Relaxed structures: amorphous Ta74Zr26 oxide

A learned potential made each cell by melting and quenching, and DFT then relaxed it at 0 K.

A cell of the glass, with its volume free (O71Ta22Zr8), relaxed in r2SCAN+rVV10:
101
Lattice="11.0226 0 0 0 11.0226 0 0 0 11.0226" pbc="T T T"
O 6.86 0.31 0.119
Ta 5.455 1.464 0.636
Zr 10.589 1.448 0.658
O 2.333 8.666 0.724
Ta 6.301 6.447 0.866
O 4.772 10.407 0.913
O 7.931 5.52 1.024
Ta 9.031 9.065 0.97
O 10.118 10.507 0.991
Ta 2.723 10.648 1.206
O 7.145 8.389 1.274
O 2.707 5.872 1.431
O 1.193 0.523 1.505
O 3.628 1.359 1.623
O 8.659 2.002 1.613
O 4.855 7.83 1.633
O 10.63 5.64 1.745
O 5.43 3.011 1.858
Zr 9.078 4.131 1.956
O 10.932 3.048 2.077
Zr 1.375 4.443 2.139
Ta 6.032 9.687 2.193
Ta 2.984 7.462 2.259
O 9.478 8.027 2.522
O 7.966 10.301 2.535
O 6.108 0.745 2.632
O 6.132 5.778 2.783
O 1.117 7.644 2.841
O 3.034 9.723 2.925
Ta 7.972 1.162 3.201
O 2.778 3.492 3.209
Ta 4.29 2.441 3.263
O 7.673 3.293 3.376
Ta 10.574 6.934 3.553
O 9.858 0.985 3.788
O 8.773 5.587 3.76
O 3.515 6.729 3.896
O 5.626 9.125 3.941
O 1.746 0.999 4.016
O 0.71 5.323 4.13
Ta 7.009 4.924 4.191
O 4.229 0.853 4.268
O 5.265 3.575 4.608
Ta 2.824 10.633 4.809
Ta 0.182 1.23 5.056
O 7.568 1.314 5.11
Zr 4.632 7.799 5.107
O 10.678 7.997 5.095
O 5.701 5.995 5.402
O 2.729 8.741 5.378
O 0.637 3.026 5.462
O 0.928 10.461 5.723
O 7.39 4.244 6.078
Ta 0.926 4.849 6.096
O 2.972 4.569 6.155
O 10.057 5.247 6.308
Ta 4.79 4.417 6.357
O 3.546 11.013 6.486
O 10.163 1.19 6.642
O 1.384 6.711 6.614
Ta 0.864 8.522 6.556
Ta 8.313 1.421 6.863
O 4.794 8.077 7.036
Ta 8.534 4.997 7.44
O 8.206 10.713 7.355
O 7.591 6.659 7.517
O 5.056 3.06 7.596
O 10.441 8.501 7.77
O 9.147 3.132 7.954
O 0.834 4.322 8.025
O 5.145 5.516 8.013
O 2.094 9.244 8.094
O 2.441 1.992 8.154
O 6.984 8.811 8.308
Zr 3.367 0.239 8.426
O 7.151 1.69 8.425
Ta 5.754 7.344 8.471
O 7.206 4.356 8.896
Zr 8.826 7.906 8.899
O 5.145 10.655 8.892
O 9.566 5.892 8.958
Zr 7.094 10.725 9.167
Ta 1.768 3.319 9.297
Ta 5.289 3.826 9.465
O 3.411 4.223 9.49
O 4.197 7.735 9.63
Ta 8.343 2.847 9.753
O 1.264 7.02 9.8
Ta 2.473 8.405 9.8
O 9.181 1.218 10.046
O 4.497 2.004 10.085
O 6.884 7.079 10.105
O 8.481 9.5 10.14
O 2.594 10.468 10.237
O 0.827 1.965 10.255
Zr 10.78 5.819 10.589
O 6.662 2.888 10.744
O 9.549 3.851 10.872
O 5.323 5.183 10.916
O 9.843 7.646 10.894
O 1.18 4.415 10.994

A cell of the glass, with its volume free (O71Ta22Zr8), relaxed in r2SCAN+rVV10:
101
Lattice="11.0653 0 0 0 11.0653 0 0 0 11.0653" pbc="T T T"
O 8.956 10.774 0
O 0.757 5.815 0.14
O 4.22 1.649 0.184
O 3.258 7.554 0.153
O 6.14 3.688 0.288
O 9.503 8.214 0.431
O 6.892 0.959 0.564
Ta 2.289 1.716 0.554
Ta 10.755 10.052 0.601
O 0.83 0.471 0.839
Ta 2.593 6.057 0.985
O 1.453 3.264 1.07
O 3.303 10.287 1.086
Zr 10.355 6.507 1.466
O 7.098 9.518 1.503
O 6.381 5.898 1.748
Ta 7.805 0.155 2.109
O 0.752 9.26 2.174
O 8.826 1.801 2.316
O 9.744 4.798 2.255
O 1.272 6.512 2.384
O 9.665 10.283 2.383
O 2.77 1.176 2.524
O 3.801 5.891 2.463
O 4.443 3.278 2.688
O 5.957 0.792 2.811
Ta 2.392 10.172 2.817
Ta 5.559 4.8 3.031
O 7.073 3.677 3.064
O 9.833 7.613 3.091
O 3.148 8.552 3.12
Ta 8.986 3.444 3.248
Ta 4.451 1.559 3.469
Ta 10.607 9.108 3.911
O 7.645 10.648 3.958
Zr 2.476 6.833 4.141
O 10.499 2.918 4.314
O 2.497 4.619 4.283
O 0.96 10.647 4.26
O 3.438 10.944 4.454
O 0.91 8.027 4.638
O 5.801 5.361 4.789
O 8.542 4.25 5.049
O 4.716 2.139 5.197
O 3.92 7.825 5.383
O 9.53 9.592 5.516
O 8.649 1.609 5.584
O 1.638 2.164 5.678
Ta 7.923 10.967 5.737
Ta 2.092 0.354 5.839
Ta 2.147 4.051 5.962
Ta 9.888 3.073 6.143
O 2.203 6.125 6.242
O 10.143 6.757 6.303
Zr 7.1 4.973 6.385
O 6.125 0.332 6.471
O 0.317 4.349 6.493
O 7.206 9.255 6.545
O 6.391 3.174 6.922
O 3.644 3.562 7.046
O 3.459 0.719 7.063
O 7.556 6.732 7.078
Zr 8.914 8.125 7.1
O 1.147 10.343 7.08
Ta 5.026 1.957 7.173
Ta 3.797 7.516 7.151
O 8.835 4.107 7.426
O 10.38 1.894 7.561
O 4.637 5.894 7.562
Zr 0.485 6.36 7.564
O 8.264 0.127 7.872
O 4.898 8.862 7.963
O 2.146 7.821 8.117
Ta 6.446 10.109 8.18
O 10.68 8.175 8.333
O 2.012 4.874 8.511
O 5.742 0.839 8.779
Ta 1.042 9.459 8.846
Ta 3.902 4.669 8.949
O 7.96 8.989 8.921
O 4.802 3.025 9.035
O 10.538 5.214 8.996
O 7.117 4.947 9.055
Zr 9.444 1.125 9.163
Ta 8.875 4.224 9.395
O 2.786 10.105 9.374
O 7.851 2.454 9.573
O 10.927 10.807 9.57
O 1.893 2.204 9.834
O 10.214 2.914 10.144
Zr 0.921 3.989 10.146
O 4.94 5.848 10.057
O 5.981 9.831 10.148
Ta 5.934 2.022 10.503
Zr 4.027 9.335 10.637
O 0.835 8.842 10.705
O 3.008 4.636 10.763
O 6.866 7.416 10.8
Ta 6.626 5.533 10.898
Ta 7.807 8.974 10.908
O 8.661 5.327 11.001
